Relaxed structures from a DFT study of interstitial H in amorphous Ga-Zn oxide (Ga:Zn = 1:1)

They can include metastable forms and reference structures, such as a clean host or a free molecule. Learned potentials proposed many of the starting structures, and made any amorphous part.

A periodic cell (Ga36HO90Zn36, charge +1), relaxed in r2SCAN:
163
Lattice="12.5286 0 0 0 12.5286 0 0 0 12.5286" pbc="T T T"
Zn 9.068 4.451 0.105
O 8.845 10.087 0.074
O 2.331 2.556 0.301
O 1.481 8.549 0.26
O 4.318 0.5 0.538
O 7.303 1.06 0.479
Ga 2.854 7.292 0.46
Ga 11.798 3.031 0.585
O 3.327 5.389 0.601
O 9.975 2.895 0.815
O 4.309 8.464 0.788
O 12.191 10.451 0.993
O 5.574 3.841 1.088
O 12.509 4.774 1.058
O 11.388 7.607 1.112
Ga 6.867 6.479 1.434
Zn 0.298 12.272 1.509
Zn 8.881 1.528 1.623
Ga 0.294 8.758 1.633
Ga 7.857 9.77 1.606
O 7.931 7.931 1.663
Zn 6.152 2.223 1.804
O 8.382 5.376 1.762
O 12.388 1.865 1.883
Zn 9.7 7.139 2.007
O 6.111 10.295 2.119
O 9.93 12.479 2.075
H 10.761 0.427 2.232
Ga 4.271 4.697 2.157
O 1.927 6.949 2.239
Ga 4.358 9.652 2.168
Zn 1.761 2.319 2.339
O 3.177 11 2.411
Zn 4.124 0.138 2.528
Ga 1.177 5.295 2.453
O 5.431 6.271 2.568
O 2.537 4.108 2.781
O 5.957 0.689 2.976
O 7.864 2.579 3.006
O 8.632 10.205 3.214
Ga 8.511 4.308 3.345
O 3.061 1.431 3.43
O 0.685 9.07 3.423
O 0.547 12.172 3.401
Zn 11.232 2.693 3.488
O 5.08 3.76 3.676
O 10.284 4.288 3.675
Zn 6.534 11.25 3.735
O 10.293 7.494 3.808
O 4.014 8.706 3.784
Zn 1.795 10.788 3.789
Ga 9.619 11.738 3.839
Ga 5.401 7.491 3.955
Zn 2.12 7.79 3.999
O 0.419 5.339 4.151
O 10.588 0.948 4.447
Ga 6.999 1.489 4.378
Zn 8.74 8.561 4.417
O 0.389 2.457 4.497
Zn 11.563 8.922 4.473
Ga 3.909 2.566 4.562
Zn 11.092 5.868 4.646
O 6.813 8.37 4.614
O 7.971 12.371 4.619
O 7.606 5.241 4.665
Ga 12.447 0.673 4.754
O 10.69 10.605 4.831
Ga 5.837 4.829 4.978
Ga 1.152 3.982 5.202
O 4.728 6.305 5.199
O 5.553 11.197 5.42
O 5.319 1.678 5.453
O 2.902 3.649 5.611
Zn 4.216 9.816 5.555
O 2.433 10.532 5.584
O 7.822 2.364 5.86
O 2.22 7.544 5.913
Zn 9.551 1.555 6.1
O 11.929 7.924 6.149
Zn 4.59 0.049 6.339
Zn 8.533 5.838 6.386
O 8.934 7.878 6.363
O 10.446 5.479 6.474
Zn 7.441 11.69 6.47
O 0.013 12.493 6.467
O 5.627 4.059 6.596
Zn 6.857 8.19 6.553
Zn 10.853 11.187 6.624
Ga 3.786 6.969 6.677
O 2.816 0.48 6.843
Ga 1.615 11.487 6.946
Ga 6.356 2.375 7.022
O 0.778 4.336 6.98
O 4.739 8.531 6.988
O 10.88 2.521 7.095
Ga 0.969 8.297 7.077
O 9.317 12.355 7.115
Ga 11.479 4.231 7.334
Ga 10.504 7.926 7.315
O 6.907 6.388 7.438
Zn 2.794 4.089 7.515
O 7.142 9.956 7.481
O 0.493 10.06 7.496
O 6.339 0.527 7.599
Zn 11.943 1.21 7.932
O 3.83 5.704 8.004
O 10.331 9.805 7.979
Ga 5.671 5.097 8.15
O 3.72 2.597 8.402
Ga 2.454 1.241 8.526
Zn 5.417 9.37 8.583
Ga 8.604 9.864 8.597
O 1.368 7.688 8.738
O 6.356 3.2 8.793
O 1.788 11.906 8.871
Zn 9.458 0.286 9.009
O 10.905 7.311 8.993
O 4.849 11.201 8.964
O 0.839 1.986 9.055
O 8.899 5.303 9.115
Zn 12.006 10.633 9.066
O 11.611 4.423 9.189
Ga 6.411 12.19 9.236
Zn 7.698 6.814 9.289
O 11.393 12.469 9.4
Zn 8.229 3.594 9.484
O 8.059 11.399 9.634
O 8.995 1.888 9.846
Ga 4.91 2.342 9.804
O 8.299 8.542 9.83
O 6.031 5.725 9.87
Ga 10.514 5.751 9.872
Zn 2.013 6.335 9.921
Ga 3.284 11.537 9.853
Ga 0.426 3.536 10.04
Zn 12.424 8.093 10.006
O 3.372 0.896 10.35
O 1.992 4.397 10.382
O 5.593 8.663 10.359
O 6.065 0.967 10.543
Zn 12.513 0.73 10.76
O 12.019 9.819 10.83
Ga 5.134 6.977 10.872
O 0.262 6.486 11.015
O 4.586 3.586 11.112
O 3.348 7.05 11.135
Zn 7.567 9.79 11.135
O 2.975 10.553 11.292
Zn 7.994 1.744 11.379
O 12.2 2.569 11.408
O 7.665 3.725 11.508
O 10.295 5.627 11.724
Zn 4.575 9.642 11.76
O 6.103 10.872 11.812
Ga 2.948 4.037 11.927
Ga 6.037 4.429 11.886
Zn 1.159 10.293 11.897
Ga 2.764 0.908 12.146
O 1.125 12.504 12.207
Ga 5.902 0.052 12.283
O 6.174 6.25 12.296
Zn 10.708 9.997 12.344
Ga 11.875 6.213 12.518

A periodic cell (Ga36HO90Zn36, charge +1), relaxed in HSE06:
163
Lattice="12.5286 0 0 0 12.5286 0 0 0 12.5286" pbc="T T T"
Zn 9.068 4.446 0.103
O 8.851 10.095 0.084
O 2.342 2.551 0.289
O 1.48 8.535 0.272
O 4.31 0.49 0.527
O 7.293 1.051 0.471
Ga 2.861 7.291 0.472
Ga 11.794 3.034 0.591
O 3.327 5.386 0.603
O 9.974 2.886 0.805
O 4.302 8.474 0.79
O 12.193 10.442 0.991
O 5.56 3.83 1.087
O 12.51 4.775 1.063
O 11.394 7.598 1.118
Ga 6.872 6.48 1.423
Zn 0.277 12.269 1.509
Zn 8.878 1.517 1.609
O 7.939 7.927 1.642
Ga 0.292 8.754 1.632
Ga 7.863 9.764 1.612
Zn 6.164 2.219 1.802
O 8.373 5.37 1.758
O 12.392 1.88 1.888
Zn 9.701 7.142 2.013
O 6.121 10.283 2.122
O 9.945 12.49 2.093
Ga 4.275 4.702 2.154
O 1.938 6.939 2.247
Ga 4.37 9.648 2.172
H 10.754 0.455 2.285
Zn 1.776 2.33 2.314
O 3.198 10.994 2.428
Zn 4.119 0.145 2.518
Ga 1.181 5.293 2.456
O 5.44 6.275 2.558
O 2.543 4.112 2.77
O 5.955 0.688 2.981
O 7.862 2.573 3.002
O 8.639 10.201 3.21
Ga 8.507 4.302 3.334
O 3.065 1.443 3.419
O 0.687 9.066 3.417
O 0.545 12.173 3.402
Zn 11.244 2.695 3.503
O 5.081 3.773 3.674
O 10.276 4.28 3.652
Zn 6.528 11.262 3.73
O 10.298 7.49 3.811
O 4.031 8.699 3.782
Zn 1.798 10.793 3.787
Ga 9.615 11.731 3.842
Ga 5.412 7.484 3.951
Zn 2.13 7.799 3.997
O 0.418 5.313 4.146
Ga 7.001 1.485 4.376
Zn 8.752 8.565 4.425
O 10.591 0.94 4.453
O 0.381 2.444 4.523
Ga 3.913 2.576 4.545
Zn 11.573 8.916 4.481
Zn 11.087 5.848 4.636
O 6.827 8.348 4.609
O 7.971 12.368 4.613
O 7.61 5.224 4.661
Ga 12.444 0.664 4.756
O 10.679 10.594 4.833
Ga 5.843 4.827 4.978
Ga 1.15 3.968 5.206
O 4.74 6.305 5.194
O 5.319 1.69 5.444
O 5.545 11.205 5.415
O 2.902 3.646 5.596
Zn 4.216 9.817 5.551
O 2.439 10.549 5.585
O 7.818 2.349 5.858
O 2.227 7.555 5.918
Zn 9.555 1.554 6.107
O 11.932 7.937 6.169
Zn 4.585 0.066 6.328
Zn 8.546 5.843 6.377
O 8.947 7.881 6.372
O 10.451 5.45 6.46
Zn 6.863 8.189 6.548
Zn 7.428 11.699 6.47
O 0.011 12.482 6.466
O 5.641 4.062 6.595
Zn 10.833 11.195 6.619
Ga 3.795 6.974 6.665
O 2.814 0.477 6.862
Ga 1.615 11.487 6.949
Ga 6.356 2.377 7.015
O 0.779 4.318 6.977
O 4.746 8.529 6.981
O 10.879 2.516 7.114
Ga 0.976 8.295 7.087
O 9.305 12.357 7.119
Ga 11.484 4.222 7.336
Ga 10.508 7.954 7.326
O 6.922 6.389 7.436
Zn 2.812 4.089 7.497
O 7.142 9.956 7.476
O 0.514 10.056 7.511
O 6.323 0.534 7.599
Zn 11.96 1.208 7.93
O 3.846 5.703 7.977
O 10.325 9.819 7.987
Ga 5.68 5.109 8.14
O 3.709 2.597 8.415
Ga 2.453 1.239 8.54
Zn 5.414 9.375 8.58
Ga 8.595 9.872 8.594
O 1.359 7.679 8.743
O 6.353 3.202 8.783
O 1.785 11.907 8.874
Zn 9.457 0.286 9.016
O 10.887 7.314 8.995
O 4.843 11.201 8.972
O 0.842 1.987 9.069
O 8.907 5.303 9.135
Zn 12.021 10.652 9.069
O 11.623 4.432 9.188
Ga 6.396 12.196 9.231
Zn 7.706 6.812 9.294
O 11.391 12.478 9.402
Zn 8.222 3.597 9.486
O 8.042 11.405 9.626
O 8.977 1.886 9.843
Ga 4.914 2.358 9.796
O 8.282 8.558 9.825
O 6.028 5.732 9.86
Ga 10.523 5.751 9.876
Ga 3.277 11.535 9.852
Ga 0.426 3.538 10.045
Zn 1.996 6.346 9.954
Zn 12.409 8.088 10
O 3.366 0.888 10.349
O 5.571 8.651 10.349
O 1.981 4.403 10.401
O 6.05 0.97 10.537
Zn 12.509 0.746 10.764
O 12.024 9.818 10.824
Ga 5.129 6.97 10.866
O 0.239 6.487 11.018
O 4.586 3.591 11.109
O 3.35 7.042 11.15
Zn 7.582 9.817 11.139
O 2.97 10.553 11.287
Zn 7.966 1.753 11.369
O 12.198 2.581 11.415
O 7.652 3.726 11.514
O 10.298 5.622 11.727
Zn 4.571 9.637 11.748
O 6.098 10.875 11.807
Ga 2.951 4.038 11.928
Ga 6.029 4.424 11.897
Zn 1.161 10.278 11.902
Ga 2.759 0.902 12.138
O 1.119 12.511 12.211
Ga 5.891 0.051 12.273
O 6.168 6.243 12.293
Zn 10.714 10.002 12.335
Ga 11.871 6.206 12.526

A periodic cell (Ga36HO90Zn36, charge +1), relaxed in r2SCAN:
163
Lattice="12.5286 0 0 0 12.5286 0 0 0 12.5286" pbc="T T T"
Zn 9.092 4.444 0.124
O 8.83 10.055 0.055
O 2.357 2.543 0.254
O 1.489 8.611 0.272
O 4.336 0.506 0.507
O 7.379 1.043 0.477
Ga 2.856 7.329 0.466
Ga 11.83 3.054 0.603
O 3.342 5.391 0.605
O 10.005 2.882 0.797
O 4.332 8.478 0.78
O 0.017 4.801 1.036
O 12.118 10.461 1.009
O 5.606 3.829 1.091
O 11.399 7.612 1.116
Ga 6.888 6.48 1.439
Ga 0.28 8.796 1.624
Ga 7.88 9.778 1.611
Zn 9.066 1.415 1.658
O 7.944 7.933 1.685
Zn 6.28 2.221 1.77
O 8.4 5.373 1.768
Zn 12.019 12.254 1.848
O 12.438 2.001 1.982
Zn 9.713 7.148 2.006
O 6.135 10.319 2.091
O 10.064 12.399 2.062
Zn 1.849 2.293 2.216
Ga 4.301 4.691 2.152
O 1.959 6.96 2.231
Ga 4.391 9.666 2.161
Ga 1.22 5.299 2.424
O 3.23 11.018 2.416
Zn 4.15 0.168 2.498
O 5.448 6.267 2.567
O 2.56 4.095 2.778
O 5.981 0.704 2.966
O 7.934 2.55 2.997
O 8.602 10.208 3.246
Ga 8.532 4.294 3.343
O 3.057 1.435 3.426
O 0.696 9.104 3.409
O 0.561 12.24 3.445
Zn 11.228 2.666 3.454
O 5.101 3.766 3.68
O 10.3 4.282 3.686
Zn 1.815 10.845 3.736
Zn 6.57 11.269 3.719
O 10.309 7.509 3.807
O 4.034 8.715 3.775
Ga 9.648 11.76 3.765
Ga 5.407 7.489 3.951
Zn 2.134 7.834 3.98
O 0.438 5.34 4.115
Ga 7.017 1.502 4.368
Zn 8.746 8.567 4.417
O 10.574 0.966 4.494
Ga 3.927 2.565 4.544
Zn 11.579 8.945 4.471
Zn 11.105 5.873 4.601
O 6.822 8.351 4.618
O 8.002 12.399 4.637
O 7.624 5.233 4.664
Ga 12.421 0.654 4.803
O 10.714 10.638 4.806
O 0.163 2.515 4.863
Ga 5.851 4.837 4.982
Ga 1.186 4.036 5.196
O 4.73 6.306 5.196
O 5.338 1.683 5.446
O 5.572 11.204 5.404
Zn 4.216 9.836 5.535
O 2.902 3.617 5.613
O 2.434 10.559 5.554
O 7.83 2.401 5.87
O 2.233 7.565 5.898
Zn 9.484 1.481 6.066
H 11.671 2.573 6.091
O 11.943 7.947 6.147
Zn 4.599 0.052 6.324
Zn 8.539 5.866 6.365
O 8.945 7.896 6.366
O 10.464 5.519 6.454
Zn 7.426 11.687 6.46
O 12.522 12.49 6.52
O 5.619 4.067 6.598
Zn 6.858 8.205 6.553
Zn 10.835 11.178 6.612
Ga 3.795 6.989 6.67
O 2.827 0.493 6.828
O 11.081 2.611 6.917
Ga 1.631 11.494 6.938
Ga 6.352 2.384 7.026
O 0.846 4.501 6.976
O 4.746 8.552 6.979
Ga 0.987 8.306 7.074
O 9.343 12.385 7.152
Ga 10.518 7.951 7.314
Ga 11.586 4.447 7.383
O 6.919 6.395 7.428
Zn 2.843 4.109 7.511
O 7.155 9.966 7.481
O 0.523 10.065 7.507
O 6.356 0.535 7.6
Zn 11.968 1.176 7.986
O 3.849 5.731 8.004
O 10.344 9.821 7.984
Ga 5.684 5.11 8.15
O 3.75 2.613 8.39
Ga 2.476 1.261 8.514
Zn 5.411 9.378 8.585
Ga 8.613 9.871 8.601
O 1.388 7.693 8.733
O 6.37 3.219 8.791
O 4.845 11.212 8.938
O 1.785 11.939 8.856
O 0.86 2.056 8.987
O 10.957 7.301 8.97
Zn 9.441 0.276 9.06
O 8.922 5.32 9.113
Zn 12.048 10.659 9.074
O 11.596 4.406 9.216
Ga 6.405 12.193 9.243
Zn 7.706 6.824 9.279
O 11.387 12.495 9.425
Zn 8.215 3.623 9.5
O 8.063 11.405 9.631
O 9.049 1.932 9.838
Ga 4.926 2.342 9.808
O 8.327 8.54 9.825
Ga 3.278 11.541 9.838
O 6.047 5.747 9.866
Ga 10.519 5.782 9.9
Zn 2.032 6.351 9.922
Zn 12.46 8.129 10.012
Ga 0.45 3.538 10.058
O 3.41 0.909 10.316
O 2.007 4.415 10.384
O 5.618 8.669 10.361
O 6.107 0.992 10.538
Zn 12.501 0.718 10.809
O 12.029 9.842 10.832
Ga 5.147 6.987 10.886
O 0.263 6.501 11.001
O 4.609 3.608 11.1
O 3.359 7.058 11.147
Zn 7.543 9.765 11.131
O 2.976 10.529 11.254
Zn 8.079 1.761 11.401
O 12.219 2.578 11.42
O 7.688 3.736 11.512
O 10.302 5.645 11.741
Zn 4.579 9.667 11.755
O 6.101 10.903 11.757
Ga 2.976 4.048 11.92
Ga 6.058 4.431 11.894
Zn 1.155 10.428 11.987
Ga 2.76 0.868 12.117
O 1.146 12.488 12.109
Ga 5.942 0.076 12.277
O 6.194 6.253 12.3
Zn 10.689 9.988 12.303
Ga 11.893 6.234 12.517

A periodic cell (Ga36HO90Zn36, charge +1), relaxed in HSE06:
163
Lattice="12.5286 0 0 0 12.5286 0 0 0 12.5286" pbc="T T T"
Zn 9.091 4.439 0.122
O 8.836 10.056 0.066
O 2.369 2.538 0.243
O 1.49 8.601 0.279
O 4.332 0.493 0.496
O 7.368 1.037 0.469
Ga 2.863 7.33 0.474
Ga 11.827 3.06 0.61
O 3.344 5.39 0.606
O 10.006 2.877 0.793
O 4.325 8.488 0.783
O 0.019 4.807 1.039
O 12.121 10.453 1.01
O 5.592 3.817 1.09
O 11.404 7.609 1.119
Ga 6.892 6.481 1.43
Zn 9.059 1.409 1.643
Ga 0.282 8.792 1.623
Ga 7.883 9.772 1.617
O 7.949 7.93 1.667
Zn 6.287 2.216 1.769
O 8.39 5.369 1.765
Zn 12.002 12.227 1.877
O 12.441 2.022 1.989
Zn 9.715 7.153 2.01
Ga 4.305 4.697 2.148
O 6.14 10.309 2.094
O 10.057 12.401 2.079
Zn 1.855 2.305 2.203
O 1.965 6.953 2.236
Ga 4.399 9.664 2.166
Ga 1.226 5.298 2.426
O 3.246 11.014 2.434
Zn 4.145 0.174 2.486
O 5.456 6.271 2.557
O 2.569 4.101 2.766
O 5.978 0.703 2.971
O 7.929 2.548 2.997
O 8.596 10.207 3.247
Ga 8.526 4.291 3.335
O 3.063 1.446 3.413
O 0.697 9.103 3.404
Zn 11.237 2.668 3.468
O 0.553 12.238 3.46
O 5.102 3.78 3.679
O 10.292 4.278 3.667
Zn 1.819 10.851 3.74
Zn 6.565 11.28 3.714
O 10.313 7.508 3.81
O 4.048 8.709 3.773
Ga 9.636 11.756 3.772
Ga 5.415 7.482 3.946
Zn 2.143 7.843 3.979
O 0.438 5.317 4.11
Ga 7.015 1.502 4.367
Zn 8.754 8.571 4.424
O 10.572 0.964 4.502
Ga 3.93 2.576 4.525
Zn 11.588 8.941 4.478
Zn 11.101 5.857 4.591
O 6.833 8.326 4.615
O 7.999 12.4 4.635
O 7.627 5.218 4.663
Ga 12.411 0.651 4.813
O 10.699 10.629 4.808
O 0.157 2.505 4.881
Ga 5.856 4.835 4.983
Ga 1.18 4.024 5.2
O 4.741 6.306 5.192
O 5.335 1.697 5.437
O 5.564 11.212 5.4
Zn 4.218 9.835 5.533
O 2.897 3.613 5.595
O 2.442 10.574 5.56
O 7.823 2.39 5.87
O 2.24 7.577 5.903
Zn 9.484 1.484 6.072
H 11.672 2.566 6.105
O 11.947 7.963 6.165
Zn 4.591 0.07 6.31
O 10.472 5.492 6.443
Zn 8.552 5.872 6.357
O 8.958 7.898 6.374
Zn 6.862 8.202 6.549
Zn 7.408 11.695 6.46
O 12.518 12.48 6.522
O 5.627 4.07 6.597
Zn 10.812 11.189 6.606
Ga 3.803 6.993 6.659
O 2.822 0.493 6.843
O 11.088 2.604 6.926
Ga 1.632 11.495 6.944
Ga 6.35 2.387 7.02
O 0.847 4.485 6.974
O 4.753 8.549 6.975
Ga 0.994 8.306 7.084
O 9.33 12.39 7.155
Ga 10.523 7.977 7.323
Ga 11.592 4.442 7.385
O 6.934 6.395 7.428
Zn 2.864 4.109 7.489
O 7.155 9.965 7.475
O 0.546 10.062 7.526
O 6.337 0.543 7.6
Zn 11.986 1.173 7.99
O 3.866 5.731 7.979
O 10.337 9.835 7.988
Ga 5.692 5.122 8.142
O 3.742 2.615 8.4
Ga 2.477 1.261 8.524
Zn 5.41 9.381 8.584
Ga 8.605 9.878 8.596
O 1.379 7.682 8.736
O 6.367 3.22 8.782
O 4.843 11.211 8.946
O 1.787 11.943 8.857
O 0.865 2.053 9.006
O 10.94 7.304 8.971
Zn 9.439 0.274 9.066
O 8.933 5.319 9.133
Zn 12.057 10.676 9.078
O 11.61 4.415 9.215
Ga 6.394 12.199 9.238
Zn 7.715 6.819 9.284
O 11.384 12.503 9.428
Zn 8.21 3.627 9.503
O 8.049 11.409 9.621
O 9.03 1.929 9.832
Ga 4.929 2.354 9.802
O 8.314 8.554 9.817
Ga 3.275 11.542 9.837
O 6.045 5.753 9.858
Ga 10.531 5.782 9.906
Zn 2.015 6.362 9.954
Zn 12.447 8.125 10.004
Ga 0.451 3.541 10.066
O 3.414 0.903 10.31
O 1.997 4.422 10.405
O 5.606 8.656 10.355
O 6.097 0.993 10.532
Zn 12.503 0.736 10.811
O 12.031 9.84 10.826
Ga 5.145 6.979 10.881
O 0.234 6.499 11
O 4.61 3.611 11.098
Zn 7.559 9.785 11.134
O 3.363 7.053 11.159
O 2.977 10.52 11.239
Zn 8.05 1.769 11.389
O 12.218 2.591 11.429
O 7.677 3.737 11.518
O 10.303 5.642 11.746
Zn 4.58 9.66 11.743
O 6.1 10.904 11.754
Ga 2.98 4.048 11.923
Ga 6.05 4.425 11.906
Zn 1.161 10.42 11.981
Ga 2.764 0.866 12.105
O 1.159 12.485 12.087
Ga 5.935 0.072 12.267
O 6.188 6.245 12.298
Zn 10.697 9.982 12.3
Ga 11.888 6.231 12.524

A periodic cell (Ga36HO90Zn36, charge +1), relaxed in r2SCAN:
163
Lattice="12.5286 0 0 0 12.5286 0 0 0 12.5286" pbc="T T T"
O 8.837 10.015 0.008
Zn 9.186 4.593 0.112
Ga 12.006 6.249 0.087
Ga 2.63 7.356 0.217
O 2.403 2.542 0.327
O 4.436 0.517 0.483
O 7.44 1.13 0.492
O 1.671 8.992 0.499
O 9.945 2.825 0.619
Ga 11.809 2.981 0.589
O 3.349 5.438 0.555
O 4.266 8.458 0.623
O 5.632 3.877 1.034
O 12.474 4.72 1.102
O 11.425 7.668 1.149
O 12.006 10.534 1.194
Ga 6.966 6.47 1.452
Ga 7.83 9.785 1.54
O 7.982 7.947 1.703
Ga 0.282 8.893 1.661
Zn 9.069 1.461 1.795
Zn 6.313 2.285 1.76
O 8.494 5.383 1.794
O 12.404 1.885 1.935
Ga 4.282 9.591 2.048
O 6.046 10.222 2.016
Ga 4.336 4.761 2.083
O 1.798 6.974 2.1
Zn 9.755 7.265 2.082
Zn 11.954 12.3 2.087
O 10.003 12.422 2.141
Zn 1.804 2.264 2.304
Zn 4.223 0.162 2.405
Ga 1.223 5.268 2.397
O 3.249 11.036 2.433
O 5.504 6.308 2.555
O 2.604 4.089 2.733
O 6.015 0.736 2.938
O 7.937 2.58 3.019
O 8.458 10.331 3.178
Ga 8.608 4.293 3.374
O 3.14 1.394 3.506
O 0.696 9.116 3.492
Zn 11.229 2.438 3.599
O 5.182 3.828 3.636
Zn 1.764 10.82 3.636
Zn 6.549 11.236 3.595
O 10.375 4.174 3.727
O 3.969 8.65 3.713
O 0.565 12.286 3.671
O 10.29 7.532 3.902
Ga 5.463 7.557 3.916
Zn 2.072 7.711 3.918
Ga 9.537 11.849 3.864
O 0.504 5.485 4.123
Ga 6.995 1.472 4.394
Ga 3.963 2.722 4.505
Zn 8.806 8.798 4.51
Zn 11.585 8.942 4.534
O 10.436 0.933 4.585
O 0.403 2.582 4.574
Zn 11.107 5.838 4.595
O 6.846 8.442 4.646
O 7.705 5.272 4.673
O 7.829 12.329 4.78
O 10.372 10.45 4.877
Ga 5.936 4.869 4.984
Ga 0.639 0.852 5.116
O 5.201 11.259 5.117
Ga 1.195 4.126 5.175
O 4.838 6.364 5.198
Zn 3.785 0.089 5.317
O 5.216 1.624 5.469
O 2.982 3.893 5.485
Zn 4.094 9.713 5.495
O 2.489 10.86 5.539
O 7.754 2.466 5.819
O 2.288 7.624 5.897
Zn 9.579 1.881 6.036
O 2.239 1.045 6.176
O 11.975 8.001 6.225
Zn 6.67 11.588 6.333
Zn 8.621 5.891 6.383
O 10.547 5.549 6.489
O 8.967 7.925 6.494
Zn 10.709 11.333 6.508
O 5.576 4.067 6.57
Ga 3.85 6.976 6.645
Zn 6.858 8.153 6.558
O 12.434 12.366 6.593
Ga 6.271 2.335 6.99
O 0.893 4.423 6.975
O 4.718 8.578 7.001
Ga 1.439 11.285 6.981
O 10.954 2.631 7.135
H 8.526 0.186 7.243
Ga 1.012 8.132 7.173
O 9.502 0.167 7.325
Zn 2.926 4.112 7.401
Ga 11.603 4.316 7.358
O 6.926 6.356 7.408
Ga 10.564 7.963 7.406
O 7.101 9.981 7.391
O 6.751 0.571 7.6
O 0.706 9.87 7.835
O 10.357 9.91 7.929
Zn 11.819 1.199 8.003
Ga 2.35 1.404 8.028
O 3.861 5.733 8.022
O 3.783 2.521 8.227
Ga 5.729 5.065 8.168
O 2.281 12.119 8.396
Ga 8.589 9.873 8.474
Zn 5.413 9.418 8.604
O 6.333 3.216 8.766
O 1.354 7.366 8.76
O 5.039 11.296 8.896
O 0.852 1.992 8.956
O 8.919 5.276 9.083
O 11.042 7.376 9.102
O 11.751 4.545 9.214
Zn 7.715 6.81 9.248
Zn 11.857 10.469 9.171
Ga 6.568 12.276 9.245
Zn 9.574 0.257 9.367
Zn 8.192 3.542 9.499
O 11.498 12.4 9.479
O 8.178 11.379 9.592
Zn 2.437 6.155 9.695
O 8.347 8.541 9.696
Ga 3.467 11.727 9.738
Ga 4.857 2.291 9.802
Ga 10.502 5.775 9.823
O 6.061 5.771 9.879
O 9.177 1.968 9.967
Ga 0.485 3.5 10.02
Zn 0.186 7.974 10.205
O 3.475 0.984 10.36
O 2.044 4.359 10.385
O 5.73 8.729 10.373
O 6.159 1.048 10.492
Zn 0.096 0.715 10.791
O 12.104 9.724 10.931
O 3.012 10.478 10.916
O 3.456 7.088 11.014
Ga 5.251 7.069 10.963
O 4.621 3.627 11.053
Zn 7.572 9.76 11.063
O 12.273 2.552 11.403
O 7.779 3.858 11.503
O 0.879 6.771 11.621
Zn 8.517 1.982 11.698
O 10.509 5.674 11.681
Zn 4.597 9.771 11.707
O 6.165 10.97 11.731
Ga 6.096 4.46 11.817
Ga 3.001 4.035 11.946
Zn 1.281 10.495 11.9
O 1.292 12.464 12.036
Ga 2.853 0.914 12.126
Ga 6.064 0.172 12.203
O 6.301 6.273 12.301
Zn 10.726 9.968 12.395
